Relaxed structures from a DFT study of interstitial Si in B4C (Cm)

They can include metastable forms and reference structures, such as a clean host or a free molecule. Learned potentials proposed many of the starting structures, and made any amorphous part.

A periodic cell (B252C63Si, charge +4), relaxed in r2SCAN:
316
Lattice="1.4589 0 13.2618 -10.6971 -8.391 -4.4211 10.6971 -8.391 4.4211" pbc="T T T"
B -8.384 -9.298 -3.097
B -8.384 -7.484 -3.097
B -5.316 -9.789 -2.124
B -5.315 -6.992 -2.124
Si -6.899 -8.392 -1.975
B -4.48 -11.214 -1.616
B -8.951 -8.392 -1.589
B -4.48 -5.567 -1.616
B -6.285 -11.222 -1.492
B -6.285 -5.56 -1.492
C -5.214 -8.39 -1.255
B -2.187 -11.211 -0.859
B -2.187 -5.57 -0.859
C -3.531 -11.198 -0.345
C -7.807 -8.391 -0.322
C -3.53 -5.584 -0.345
C -2.64 -13.987 -0.025
B -4.23 -8.391 -0.04
C -2.564 -8.391 -0.02
C -2.64 -2.794 -0.025
B -6.163 -8.387 0.094
B 0.84 -15.315 0.511
B -3.495 -12.56 0.525
B 0.872 -12.617 0.525
B -3.466 -9.854 0.512
B -7.906 -9.779 0.515
B 0.877 -9.749 0.528
B -7.906 -7.004 0.515
B 0.877 -7.034 0.528
B -3.466 -6.929 0.512
B -3.495 -4.222 0.525
B 0.871 -4.166 0.524
B 0.84 -1.468 0.51
B -2 -14.882 1.345
B -1.99 -13.085 1.347
B -6.409 -10.294 1.29
B 2.385 -10.287 1.349
B -1.983 -9.302 1.342
B -1.983 -7.48 1.342
B -6.409 -6.489 1.289
B 2.385 -6.495 1.349
B -1.99 -3.697 1.347
B -2.001 -1.9 1.346
B -0.581 -15.867 1.437
B -0.573 -12.094 1.432
B 2.376 -12.089 1.351
B -0.565 -10.282 1.439
B -4.944 -9.282 1.375
B -4.944 -7.501 1.375
B -0.564 -6.501 1.439
B -0.573 -4.688 1.432
B 2.375 -4.693 1.351
B -0.581 -0.916 1.437
B 0.918 -15.338 2.29
B -3.431 -12.565 2.272
B 0.939 -12.604 2.273
B 5.328 -12.548 2.277
B -7.822 -9.766 2.27
B -3.426 -9.829 2.273
B 0.947 -9.763 2.28
B 5.321 -9.81 2.273
B -7.821 -7.017 2.27
B -3.425 -6.953 2.273
B 0.947 -7.019 2.28
B 5.32 -6.972 2.273
B -3.431 -4.217 2.271
B 0.939 -4.179 2.272
B 5.329 -4.233 2.277
B 0.918 -1.444 2.29
B -2.559 -13.985 2.793
B 1.821 -11.187 2.796
B -2.573 -8.391 2.792
B 6.195 -8.391 2.792
B 1.821 -5.596 2.796
B -2.559 -2.798 2.793
B 0.023 -11.187 2.908
B -4.371 -8.391 2.894
B 4.398 -8.392 2.907
B 0.023 -5.596 2.908
C 1.059 -13.98 3.101
C -3.309 -11.186 3.093
C 5.45 -11.188 3.1
C -7.68 -8.391 3.081
C 1.071 -8.391 3.106
C -3.309 -5.596 3.093
C 5.45 -5.594 3.1
C 1.059 -2.803 3.101
B -0.286 -13.955 3.594
B -4.641 -11.216 3.603
B 4.108 -11.148 3.585
B -9.025 -8.391 3.577
B -0.272 -8.391 3.584
B 8.477 -8.391 3.56
B -4.641 -5.566 3.603
B 4.108 -5.634 3.585
B -0.286 -2.827 3.594
C -1.621 -13.983 4.088
C -5.988 -11.183 4.077
C 2.769 -11.184 4.084
C -1.623 -8.391 4.072
C 7.145 -8.391 4.08
C -5.987 -5.599 4.077
C 2.768 -5.598 4.084
C -1.621 -2.799 4.088
B 1.925 -13.969 4.415
C 3.668 -13.964 4.389
B -2.432 -11.183 4.42
C -0.7 -11.185 4.395
B 6.323 -11.184 4.419
B -6.816 -8.392 4.416
C -5.087 -8.391 4.385
B 1.946 -8.391 4.423
C 3.678 -8.391 4.398
B -2.432 -5.6 4.42
C -0.701 -5.598 4.395
B 6.323 -5.598 4.419
B 1.924 -2.813 4.416
C 3.668 -2.817 4.389
B -1.564 -12.62 4.947
B 2.815 -12.536 4.941
B -5.938 -9.828 4.939
B 2.817 -9.823 4.95
B -1.559 -9.749 4.942
B 7.193 -9.748 4.945
B -5.938 -6.955 4.939
B -1.56 -7.034 4.942
B 7.193 -7.034 4.944
B -1.564 -4.163 4.947
B 2.815 -4.246 4.941
B 2.817 -6.959 4.95
B -0.061 -15.882 5.765
B 4.338 -13.075 5.756
B -0.051 -12.084 5.764
B 5.757 -12.095 5.848
B -0.047 -10.283 5.762
B -4.424 -9.292 5.755
B 4.329 -9.291 5.766
B -4.425 -7.49 5.755
B 4.329 -7.491 5.767
B -0.047 -6.499 5.762
B -0.052 -4.698 5.763
B 5.757 -4.688 5.849
B 4.338 -3.707 5.757
B -0.06 -0.9 5.765
B 1.358 -14.893 5.851
B 1.37 -13.075 5.852
B -3.005 -12.092 5.854
B -3.002 -10.275 5.852
B 5.749 -10.279 5.852
B -7.382 -9.302 5.85
B 1.375 -9.299 5.855
B -7.382 -7.481 5.85
B 1.375 -7.484 5.855
B -3.002 -6.508 5.852
B 5.749 -6.504 5.852
B -3.006 -4.691 5.854
B 1.37 -3.708 5.852
B 1.357 -1.89 5.851
B -1.486 -12.61 6.694
B 2.902 -12.564 6.691
B -5.86 -9.812 6.687
B -1.482 -9.764 6.691
B 2.894 -9.815 6.696
B 7.264 -9.764 6.696
B -5.86 -6.97 6.687
B -1.482 -7.018 6.691
B 2.893 -6.968 6.696
B 7.264 -7.018 6.696
B -1.487 -4.172 6.694
B 2.902 -4.218 6.691
B 3.776 -13.996 7.208
B -0.607 -11.186 7.212
B -4.983 -8.391 7.201
B 3.769 -8.391 7.216
B -0.608 -5.596 7.212
B 3.776 -2.787 7.209
B 1.968 -13.988 7.321
B -2.402 -11.185 7.318
B 6.342 -11.189 7.325
B -6.777 -8.391 7.31
B 1.973 -8.392 7.325
B 10.673 -8.392 7.34
B -2.403 -5.597 7.318
B 6.342 -5.594 7.325
B 1.968 -2.795 7.321
C -1.359 -13.983 7.518
C -5.727 -11.175 7.524
C 3.025 -11.197 7.516
C -1.335 -8.391 7.518
C 7.391 -8.391 7.519
C -5.727 -5.607 7.524
C 3.024 -5.585 7.516
C -1.359 -2.798 7.518
B 1.682 -11.178 7.998
B -2.68 -8.391 7.958
B 6.048 -8.391 8
B 1.682 -5.604 7.998
C 0.341 -11.186 8.5
C -4.02 -8.391 8.496
C 4.713 -8.391 8.509
C 0.341 -5.596 8.5
B -0.488 -13.986 8.837
C 1.248 -13.987 8.813
B -4.86 -11.173 8.832
C -3.12 -11.184 8.818
B 3.891 -11.191 8.842
C 5.623 -11.191 8.817
C -7.516 -8.391 8.8
B -0.472 -8.391 8.841
C 1.257 -8.391 8.815
B 8.25 -8.391 8.845
C 9.98 -8.391 8.825
B -4.86 -5.609 8.832
C -3.12 -5.598 8.818
B 3.891 -5.591 8.842
C 5.623 -5.591 8.817
B -0.488 -2.796 8.837
C 1.248 -2.795 8.813
B -3.936 -9.752 9.341
B -3.935 -7.03 9.341
B 0.385 -15.422 9.363
B -3.999 -12.62 9.365
B 4.76 -12.625 9.366
B 0.389 -12.548 9.36
B 0.401 -9.828 9.363
B 4.763 -9.753 9.368
B 9.126 -9.831 9.37
B 0.401 -6.955 9.363
B 4.764 -7.029 9.368
B 9.126 -6.952 9.37
B -3.998 -4.162 9.365
B 0.389 -4.235 9.359
B 4.76 -4.158 9.367
B 0.385 -1.36 9.364
B 1.894 -14.886 10.183
B 1.897 -13.085 10.181
B -2.472 -12.089 10.185
B 6.273 -12.093 10.185
B -2.445 -10.29 10.178
B 6.272 -10.292 10.188
B 1.911 -9.292 10.179
B 1.911 -7.49 10.179
B -2.444 -6.491 10.177
B 6.272 -6.489 10.188
B -2.472 -4.692 10.186
B 6.273 -4.688 10.185
B 1.897 -3.697 10.181
B 1.894 -1.896 10.183
B -1.059 -14.896 10.274
B -1.053 -13.078 10.272
B 3.319 -12.102 10.277
B -5.392 -10.271 10.306
B 3.323 -10.284 10.275
B -1.033 -9.297 10.278
B 7.688 -9.301 10.279
B -1.033 -7.485 10.278
B 7.687 -7.482 10.279
B -5.392 -6.512 10.305
B 3.324 -6.499 10.275
B 3.318 -4.681 10.277
B -1.053 -3.704 10.271
B -1.059 -1.887 10.274
B 0.459 -15.407 11.113
B 0.462 -12.561 11.11
B 4.837 -12.612 11.117
B 0.482 -9.815 11.111
B 4.838 -9.767 11.116
B 9.206 -9.814 11.117
B 0.481 -6.966 11.11
B 4.839 -7.015 11.116
B 9.205 -6.968 11.117
B 0.462 -4.221 11.11
B 4.836 -4.17 11.117
B 0.459 -1.375 11.113
B 1.329 -13.984 11.626
B 5.711 -11.193 11.634
B 1.361 -8.391 11.626
B 10.083 -8.391 11.634
B 5.711 -5.589 11.634
B 1.329 -2.798 11.626
B -0.463 -13.986 11.745
B 3.916 -11.189 11.749
B -0.42 -8.391 11.739
B 8.285 -8.392 11.749
B 3.916 -5.594 11.749
B -0.463 -2.797 11.745
C 0.61 -11.187 11.935
C 4.97 -8.391 11.937
C 0.61 -5.595 11.935
B 3.613 -13.952 12.374
B 7.994 -11.181 12.411
B 3.63 -8.391 12.418
B 7.994 -5.601 12.411
B 3.613 -2.83 12.374
C 2.285 -13.976 12.917
C 6.656 -11.2 12.931
C 2.292 -8.391 12.927
C 11.034 -8.391 12.922
C 6.656 -5.582 12.931
C 2.285 -2.807 12.917
C 3.196 -11.188 13.242
C 7.566 -8.391 13.239
C 3.195 -5.595 13.242
B 1.465 -11.184 13.262
B 5.833 -8.391 13.26
B 1.465 -5.599 13.262
B 6.705 -9.828 13.788
B 6.705 -6.954 13.789
B 8.216 -9.291 14.607
B 8.216 -7.491 14.607
B 5.258 -13.073 14.713
B 5.263 -9.3 14.695
B 5.262 -7.483 14.696
B 5.258 -3.71 14.713
C 11.289 -8.391 16.364
B 12.152 -8.391 17.674

A periodic cell (B252C63Si), relaxed in r2SCAN:
316
Lattice="1.4589 0 13.2618 -10.6971 -8.391 -4.4211 10.6971 -8.391 4.4211" pbc="T T T"
B -8.257 -9.295 -3.13
B -8.257 -7.485 -3.13
B -5.372 -9.763 -2.152
B -5.373 -7.017 -2.151
B -8.791 -8.39 -1.701
B -4.494 -11.184 -1.632
B -4.494 -5.596 -1.632
B -6.289 -11.191 -1.526
B -6.29 -5.59 -1.527
C -5.27 -8.39 -1.32
B -2.208 -11.186 -0.847
B -6.603 -8.389 -0.8
B -2.208 -5.595 -0.847
C -3.546 -11.191 -0.341
C -7.955 -8.39 -0.314
C -3.546 -5.591 -0.341
C -2.62 -13.987 -0.016
B 0.003 -11.181 0.005
B -4.38 -8.391 -0.008
C -2.644 -8.39 -0.029
B 0.004 -5.6 0.004
C -2.621 -2.793 -0.016
B 0.923 -15.336 0.473
B -3.485 -12.55 0.526
B 0.878 -12.618 0.524
B -7.907 -9.794 0.533
B -3.504 -9.827 0.518
B 0.874 -9.748 0.528
B -7.907 -6.987 0.533
B -3.504 -6.954 0.518
B 0.875 -7.033 0.528
B -3.485 -4.231 0.526
B 0.878 -4.163 0.524
B 0.923 -1.445 0.473
B -1.961 -14.886 1.348
B -1.978 -13.082 1.35
B 2.386 -12.085 1.347
B -6.368 -10.31 1.328
B 2.382 -10.283 1.35
B -1.997 -9.289 1.342
B -1.998 -7.491 1.342
B -6.368 -6.47 1.329
B 2.382 -6.497 1.35
B 2.386 -4.696 1.347
B -1.978 -3.698 1.35
B -1.962 -1.895 1.348
B -0.517 -15.861 1.371
B -0.565 -12.09 1.434
B -0.571 -10.274 1.434
B -4.954 -9.302 1.42
B -4.954 -7.479 1.419
B -0.57 -6.508 1.434
B -0.565 -4.691 1.434
B -0.516 -0.921 1.371
B 1.022 -15.339 2.209
B 1.022 -1.442 2.209
B -3.416 -12.559 2.276
B 0.943 -12.602 2.274
B 5.334 -12.562 2.274
B -7.785 -9.794 2.265
B -3.436 -9.81 2.266
B 0.947 -9.761 2.276
B 5.331 -9.813 2.288
B -7.785 -6.987 2.265
B -3.437 -6.969 2.266
B 0.947 -7.02 2.276
B 5.331 -6.968 2.288
B -3.416 -4.221 2.275
B 0.943 -4.178 2.274
B 5.334 -4.218 2.274
B -2.542 -13.977 2.797
B 1.825 -11.18 2.791
B -2.566 -8.39 2.785
B 6.211 -8.39 2.802
B 1.825 -5.601 2.791
B -2.542 -2.804 2.796
B 0.027 -11.18 2.907
B -4.367 -8.39 2.892
B 4.41 -8.391 2.923
B 0.027 -5.601 2.906
C 1.068 -13.985 3.093
C -3.293 -11.182 3.096
C 5.479 -11.192 3.105
B -9.21 -8.391 3.092
C -7.724 -8.39 3.059
C 1.081 -8.39 3.107
C -3.293 -5.598 3.095
C 5.48 -5.589 3.105
C 1.068 -2.795 3.094
B -0.277 -13.972 3.589
B -4.633 -11.186 3.577
B 4.134 -11.165 3.566
B -0.266 -8.39 3.572
B 8.508 -8.39 3.56
B -4.633 -5.594 3.577
B 4.135 -5.616 3.565
B -0.277 -2.808 3.59
C -1.622 -13.95 4.104
C -5.97 -11.195 4.079
C 2.795 -11.15 4.06
C -1.609 -8.39 4.068
C 7.173 -8.39 4.084
C -5.97 -5.585 4.079
C 2.795 -5.631 4.059
C -1.622 -2.831 4.104
C 3.683 -13.964 4.381
B 1.962 -13.915 4.412
B -2.429 -11.173 4.42
C -0.693 -11.169 4.399
B 6.346 -11.183 4.426
B -6.879 -8.39 4.384
C -5.096 -8.39 4.373
B 1.956 -8.39 4.425
C 3.692 -8.39 4.408
B -2.429 -5.608 4.42
C -0.694 -5.611 4.399
B 6.346 -5.598 4.426
B 1.963 -2.867 4.412
C 3.684 -2.817 4.381
B 2.878 -12.493 4.932
B -5.943 -9.816 4.92
B 2.835 -9.816 4.947
B -1.558 -9.738 4.941
B -5.943 -6.965 4.92
B -1.558 -7.043 4.94
B 2.835 -6.965 4.947
B 2.878 -4.289 4.932
B -1.546 -12.591 4.953
B 7.221 -9.746 4.955
B 7.221 -7.035 4.955
B -1.546 -4.19 4.953
B -4.43 -9.284 5.746
B -4.431 -7.495 5.746
B 4.358 -13.058 5.754
B 1.444 -12.934 5.841
B -0.033 -12.043 5.768
B -3.004 -10.263 5.845
B -0.049 -10.259 5.767
B -7.385 -9.302 5.83
B 4.345 -9.29 5.771
B -7.385 -7.479 5.83
B 4.345 -7.491 5.771
B -3.003 -6.517 5.845
B -0.049 -6.521 5.767
B -0.033 -4.738 5.767
B 1.445 -3.848 5.841
B 4.359 -3.723 5.754
B -0.077 -15.424 5.933
B 1.387 -14.642 5.893
B -2.996 -12.082 5.859
B 5.778 -12.09 5.853
B 5.774 -10.274 5.859
B 1.387 -9.295 5.857
B 1.387 -7.486 5.857
B 5.774 -6.507 5.86
B -2.997 -4.699 5.859
B 5.778 -4.691 5.854
B 1.388 -2.141 5.892
B -0.076 -1.359 5.931
B -1.478 -12.578 6.7
B 2.945 -12.507 6.691
B -5.859 -9.81 6.67
B 2.906 -9.803 6.697
B 7.293 -9.762 6.707
B -1.489 -9.749 6.691
B -5.859 -6.97 6.669
B -1.489 -7.031 6.691
B 2.906 -6.977 6.698
B 7.294 -7.019 6.708
B 2.946 -4.274 6.691
B -1.477 -4.202 6.7
B 10.871 -8.391 7.121
B 3.791 -13.96 7.204
B -0.606 -11.162 7.214
B -4.986 -8.39 7.192
B 3.781 -8.39 7.218
B -0.606 -5.618 7.214
B 3.792 -2.821 7.204
B 2.015 -13.913 7.338
B -2.403 -11.169 7.32
B 6.359 -11.184 7.33
B -6.774 -8.39 7.285
B 1.981 -8.391 7.327
B -2.403 -5.612 7.32
B 6.36 -5.597 7.331
B 2.015 -2.868 7.338
C -5.713 -11.179 7.509
C 3.044 -11.159 7.533
C -1.351 -8.39 7.528
C 7.407 -8.39 7.541
C -5.713 -5.601 7.509
C 3.045 -5.621 7.533
C -1.388 -13.905 7.585
C -1.388 -2.875 7.584
B 1.693 -11.179 7.995
B -2.697 -8.39 7.99
B 6.059 -8.39 8.006
B 1.694 -5.602 7.995
C 0.351 -11.177 8.499
C -4.037 -8.39 8.488
C 4.722 -8.39 8.515
C 0.351 -5.604 8.499
C 1.262 -13.96 8.818
B -4.845 -11.191 8.831
C -3.115 -11.186 8.814
C 5.626 -11.184 8.827
B -9.199 -8.391 8.792
C -7.464 -8.391 8.77
B -0.48 -8.39 8.844
C 1.254 -8.39 8.819
B -4.845 -5.591 8.831
C -3.115 -5.595 8.813
C 5.626 -5.596 8.827
C 1.262 -2.821 8.818
B -0.47 -13.966 8.862
B 3.898 -11.178 8.853
B 8.189 -8.39 8.934
Si 10.223 -8.39 8.871
B 3.898 -5.602 8.853
B -0.471 -2.815 8.862
B 0.411 -15.419 9.359
B -3.985 -12.625 9.371
B 4.768 -12.622 9.369
B 0.396 -12.532 9.373
B -3.974 -9.752 9.356
B 0.395 -9.823 9.367
B 4.756 -9.747 9.379
B -3.975 -7.029 9.357
B 0.395 -6.958 9.368
B 4.756 -7.033 9.379
B -3.985 -4.157 9.37
B 0.396 -4.249 9.373
B 4.768 -4.158 9.37
B 0.41 -1.362 9.359
B 9.047 -9.919 9.467
B 9.046 -6.862 9.467
B 1.906 -14.873 10.177
B 1.901 -13.074 10.186
B -2.469 -12.085 10.186
B 6.274 -12.09 10.197
B -2.472 -10.284 10.185
B 6.238 -10.294 10.203
B 1.898 -9.29 10.189
B 1.898 -7.491 10.189
B -2.472 -6.497 10.185
B 6.238 -6.486 10.202
B -2.469 -4.696 10.186
B 6.274 -4.691 10.197
B 1.901 -3.707 10.186
B 1.905 -1.907 10.177
B -1.043 -14.884 10.277
B -1.044 -13.065 10.289
B 3.32 -12.093 10.277
B -5.406 -10.287 10.254
B 3.315 -10.278 10.284
B -1.049 -9.299 10.275
B 7.627 -9.321 10.32
B -1.05 -7.482 10.276
B 7.627 -7.46 10.32
B -5.406 -6.494 10.254
B 3.316 -6.503 10.284
B 3.32 -4.688 10.277
B -1.043 -3.716 10.289
B -1.044 -1.897 10.277
C 11.176 -8.392 10.711
B 0.473 -15.399 11.105
B 0.469 -12.552 11.122
B 4.834 -12.613 11.116
B 0.464 -9.811 11.117
B 4.822 -9.766 11.13
B 0.463 -6.97 11.117
B 4.822 -7.015 11.129
B 0.469 -4.228 11.122
B 4.834 -4.168 11.117
B 0.472 -1.382 11.105
B 9.055 -9.887 11.21
B 9.055 -6.893 11.21
B 1.346 -13.974 11.625
B 5.695 -11.19 11.645
B 1.336 -8.39 11.634
B 5.695 -5.591 11.645
B 1.345 -2.806 11.625
B -0.459 -8.391 11.745
B -0.446 -13.979 11.751
B 3.907 -11.19 11.752
B 8.232 -8.39 11.8
B 9.931 -8.389 11.838
B 3.907 -5.591 11.752
B -0.447 -2.803 11.751
C 0.595 -11.18 11.947
C 0.595 -5.6 11.947
C 4.962 -8.39 11.958
B 3.639 -13.972 12.39
B 3.618 -8.39 12.426
B 3.639 -2.808 12.39
B 7.969 -11.228 12.461
B 7.968 -5.552 12.461
C 2.304 -13.964 12.903
C 6.628 -11.181 12.94
C 2.279 -8.39 12.926
C 6.628 -5.601 12.941
C 2.304 -2.817 12.903
C 11.027 -8.39 12.968
C 3.192 -11.184 13.243
C 3.192 -5.597 13.243
B 5.822 -8.391 13.287
C 7.545 -8.39 13.273
B 6.697 -9.827 13.807
B 6.697 -6.955 13.807
B 8.221 -9.295 14.616
B 8.221 -7.485 14.616
B 5.272 -13.073 14.691
B 5.263 -9.298 14.717
B 5.262 -7.483 14.718
B 5.272 -3.708 14.692
C 11.306 -8.39 16.336

A periodic cell (B252C63Si, charge -2), relaxed in r2SCAN with forces of up to 0.11 eV/Å left:
316
Lattice="1.4589 0 13.2618 -10.6971 -8.391 -4.4211 10.6971 -8.391 4.4211" pbc="T T T"
B -8.281 -9.312 -3.12
B -8.273 -7.498 -3.129
B -5.374 -9.763 -2.155
B -5.378 -7.016 -2.16
B -8.822 -8.408 -1.702
B -4.495 -11.185 -1.638
B -4.506 -5.597 -1.643
B -6.286 -11.191 -1.529
B -6.306 -5.594 -1.532
C -5.259 -8.39 -1.328
B -2.211 -11.193 -0.85
B -6.597 -8.385 -0.826
B -2.217 -5.586 -0.846
C -3.561 -5.6 -0.356
C -3.548 -11.192 -0.344
C -7.942 -8.392 -0.338
C -2.635 -13.984 -0.018
B -0.002 -11.182 0.008
B -4.377 -8.395 -0.012
C -2.643 -8.389 -0.033
B -0.007 -5.59 0.009
C -2.654 -2.802 -0.041
B 0.914 -15.343 0.469
B -3.494 -12.552 0.526
B 0.87 -12.622 0.529
B -7.845 -9.775 0.531
B -3.491 -9.827 0.514
B 0.867 -9.749 0.533
B -7.912 -7.019 0.533
B -3.511 -6.957 0.513
B 0.861 -7.026 0.533
B -3.518 -4.238 0.504
B 0.862 -4.154 0.539
B 0.908 -1.456 0.477
B -0.529 -15.869 1.349
B -1.974 -14.89 1.34
B -1.987 -13.088 1.349
B -6.311 -10.326 1.333
B -1.992 -9.285 1.341
B -2.002 -7.486 1.338
B -6.389 -6.499 1.338
B -2.008 -3.706 1.323
B -1.99 -1.908 1.328
B -0.573 -12.094 1.436
B 2.376 -12.091 1.35
B -0.573 -10.276 1.438
B 2.375 -10.288 1.354
B -4.928 -9.31 1.417
B -4.958 -7.489 1.418
B -0.582 -6.497 1.434
B 2.366 -6.486 1.356
B -0.585 -4.68 1.436
B 2.362 -4.679 1.361
B -0.536 -0.935 1.352
B 1.002 -15.354 2.203
B -3.458 -4.232 2.243
B 0.987 -1.474 2.23
B -3.421 -12.567 2.275
B 0.932 -12.617 2.282
B 5.32 -12.563 2.26
B -7.671 -9.779 2.271
B -3.425 -9.812 2.265
B 0.94 -9.765 2.28
B 5.313 -9.81 2.279
B -7.818 -7.031 2.278
B -3.446 -6.971 2.262
B 0.931 -7.008 2.279
B 5.307 -6.965 2.293
B 5.327 -4.218 2.269
B 0.91 -4.139 2.307
B -2.578 -2.835 2.746
B -2.548 -13.985 2.797
B 1.815 -11.19 2.796
B -2.565 -8.387 2.784
B 6.192 -8.387 2.799
B 1.801 -5.583 2.795
B 0.018 -11.189 2.909
B -4.368 -8.394 2.889
B 4.391 -8.392 2.92
B 0.007 -5.58 2.903
C 1.042 -14.005 3.095
C -3.292 -11.185 3.091
C 5.443 -11.193 3.086
B -9.287 -8.567 3.149
C -7.766 -8.423 3.069
C 1.071 -8.389 3.105
C -3.315 -5.601 3.087
C 5.454 -5.584 3.108
C 1.005 -2.801 3.151
B -0.294 -14.037 3.628
B -4.629 -11.194 3.58
B 4.106 -11.181 3.574
B -0.274 -8.379 3.573
B 8.492 -8.394 3.566
B -4.652 -5.59 3.571
B 4.11 -5.598 3.579
C -1.749 -2.865 4.03
B -0.248 -2.557 4.025
C -1.641 -13.956 4.112
C -5.96 -11.198 4.094
C 2.769 -11.177 4.081
C -1.615 -8.388 4.072
C 7.152 -8.392 4.078
C -5.988 -5.589 4.081
C 2.77 -5.613 4.073
B 1.923 -13.973 4.426
C 3.66 -13.984 4.386
B -2.435 -11.176 4.422
C -0.701 -11.176 4.402
B 6.311 -11.191 4.406
B -6.908 -8.39 4.39
C -5.109 -8.392 4.371
B 1.941 -8.388 4.426
C 3.673 -8.393 4.406
B -2.446 -5.603 4.415
C -0.71 -5.596 4.389
B 6.331 -5.597 4.424
B 2.001 -2.834 4.383
C 3.697 -2.816 4.375
B 2.821 -12.537 4.942
B -5.953 -9.815 4.924
B 2.812 -9.823 4.95
B 7.191 -9.756 4.937
B -1.564 -9.74 4.942
B -5.957 -6.968 4.921
B -1.566 -7.03 4.938
B 2.82 -6.958 4.949
B 7.206 -7.035 4.949
B 2.866 -4.258 4.943
B -1.595 -4.164 4.914
B -1.563 -12.601 4.955
C -0.212 -1.67 5.262
B -4.439 -9.283 5.745
B -4.44 -7.494 5.746
B -0.047 -4.693 5.744
B 4.322 -13.086 5.753
B -0.052 -12.067 5.773
B 5.737 -12.103 5.83
B -3.012 -10.264 5.846
B -0.057 -10.271 5.768
B 5.742 -10.284 5.839
B -7.394 -9.302 5.838
B 4.324 -9.293 5.766
B -7.398 -7.478 5.839
B 4.331 -7.492 5.77
B -3.013 -6.512 5.845
B -0.057 -6.495 5.756
B 1.434 -3.758 5.848
B 4.369 -3.721 5.754
B -0.072 -15.694 5.912
B 1.356 -14.792 5.914
B 1.389 -13.024 5.862
B -3.008 -12.082 5.862
B 1.371 -9.293 5.857
B 1.372 -7.479 5.856
B 5.761 -6.505 5.853
B -3.014 -4.696 5.857
B 5.772 -4.697 5.851
B 1.486 -1.951 5.916
B 0.364 -0.545 6.228
B -1.492 -12.584 6.704
B 2.906 -12.547 6.695
B -5.866 -9.811 6.673
B -1.494 -9.75 6.691
B 2.888 -9.81 6.699
B 7.26 -9.773 6.678
B -5.868 -6.972 6.67
B -1.492 -7.015 6.686
B 2.894 -6.972 6.698
B 7.275 -7.023 6.697
B -1.49 -4.175 6.679
B 2.928 -4.243 6.693
B 10.835 -8.396 7.089
B 3.765 -13.987 7.208
B -0.617 -11.167 7.214
B -4.993 -8.39 7.19
B 3.766 -8.393 7.22
B -0.613 -5.592 7.197
B 3.83 -2.823 7.199
B 1.985 -13.96 7.342
B -2.412 -11.171 7.321
B 6.332 -11.192 7.3
B -6.78 -8.394 7.29
B 1.968 -8.389 7.327
B -2.408 -5.593 7.315
B 6.352 -5.601 7.328
B 2.033 -2.824 7.334
C -5.726 -11.179 7.514
C 3.025 -11.178 7.527
C -1.353 -8.381 7.52
C 7.35 -8.396 7.505
C -5.723 -5.603 7.505
C 3.032 -5.607 7.528
C -1.333 -2.8 7.51
C -1.388 -13.913 7.572
B 1.678 -11.191 7.995
B -2.7 -8.384 7.978
B 6.032 -8.391 8.019
B 1.681 -5.583 7.982
C 0.338 -11.176 8.502
C -4.039 -8.391 8.482
C 4.694 -8.39 8.528
C 0.341 -5.591 8.489
C 1.245 -13.972 8.827
B -4.855 -11.189 8.834
C -3.124 -11.186 8.812
C 5.617 -11.186 8.82
Si 10.145 -8.465 8.801
B -9.207 -8.399 8.784
C -7.475 -8.398 8.77
B -0.485 -8.385 8.84
C 1.247 -8.385 8.819
B -4.852 -5.589 8.823
C -3.122 -5.589 8.806
C 5.618 -5.598 8.831
B -0.474 -2.793 8.838
C 1.266 -2.789 8.817
B -0.487 -13.968 8.862
B 3.887 -11.182 8.851
B 8.166 -8.396 8.9
B 3.887 -5.597 8.854
B -3.981 -7.028 9.349
B 0.398 -15.413 9.39
B -3.993 -12.628 9.365
B 4.752 -12.622 9.369
B 0.384 -12.537 9.372
B 8.774 -9.985 9.364
B -3.982 -9.751 9.355
B 0.389 -9.819 9.365
B 4.752 -9.751 9.386
B 4.747 -7.029 9.385
B 0.387 -6.947 9.361
B 0.393 -4.23 9.357
B 4.763 -4.162 9.375
B -3.98 -4.15 9.353
B 0.38 -1.332 9.371
B 9.047 -6.894 9.461
B 1.892 -14.867 10.19
B 1.889 -13.071 10.188
B -2.477 -12.083 10.181
B 6.261 -12.088 10.189
B -2.478 -10.283 10.181
B 6.247 -10.283 10.229
B 1.893 -9.285 10.189
B 1.889 -7.483 10.188
B -5.418 -6.5 10.246
B -2.481 -6.493 10.177
B 6.24 -6.49 10.216
B -2.478 -4.694 10.175
B 6.265 -4.695 10.203
B 1.892 -3.695 10.184
B 1.888 -1.898 10.184
B -1.059 -14.874 10.287
B -1.055 -13.062 10.288
B 3.31 -12.093 10.282
B -5.415 -10.285 10.257
B 3.308 -10.281 10.287
B -1.056 -9.295 10.27
B -1.058 -7.478 10.269
B 7.634 -7.46 10.345
B 3.306 -6.496 10.285
B 3.31 -4.682 10.279
B -1.054 -3.709 10.264
B -1.064 -1.893 10.268
B 7.644 -9.306 10.385
B 9.375 -9.876 11.028
B 0.456 -15.386 11.12
B 4.828 -12.612 11.117
B 0.458 -12.547 11.122
B 0.458 -9.805 11.115
B 4.812 -9.767 11.136
B 0.454 -6.962 11.113
B 4.811 -7.011 11.133
B 0.456 -4.222 11.109
B 4.825 -4.168 11.121
B 0.452 -1.38 11.107
B 9.115 -6.911 11.192
B 1.333 -13.966 11.633
B 5.696 -11.191 11.647
B 1.328 -8.384 11.634
B 1.326 -2.803 11.624
B -0.465 -8.385 11.74
B 5.686 -5.59 11.652
B -0.471 -2.802 11.736
B -0.46 -13.972 11.756
B 3.902 -11.192 11.758
B 8.215 -8.324 11.804
B 9.956 -8.349 11.811
B 3.897 -5.587 11.758
C 0.593 -11.173 11.947
C 0.586 -5.592 11.943
C 4.945 -8.388 11.96
B 3.63 -13.974 12.389
B 8.007 -11.136 12.379
B 3.605 -8.385 12.433
B 7.967 -5.623 12.435
B 3.624 -2.811 12.395
C 2.297 -13.963 12.905
C 6.673 -11.175 12.918
C 2.267 -8.388 12.931
C 6.627 -5.6 12.941
C 2.288 -2.822 12.896
C 11.006 -8.35 13.012
C 3.185 -11.187 13.248
C 3.18 -5.591 13.25
B 5.809 -8.384 13.287
C 7.528 -8.367 13.267
B 6.695 -9.817 13.796
B 6.673 -6.948 13.816
B 8.205 -9.283 14.612
B 8.201 -7.477 14.621
B 5.266 -13.074 14.679
B 5.252 -9.298 14.71
B 5.241 -7.479 14.722
B 5.264 -3.705 14.692
C 11.288 -8.387 16.337
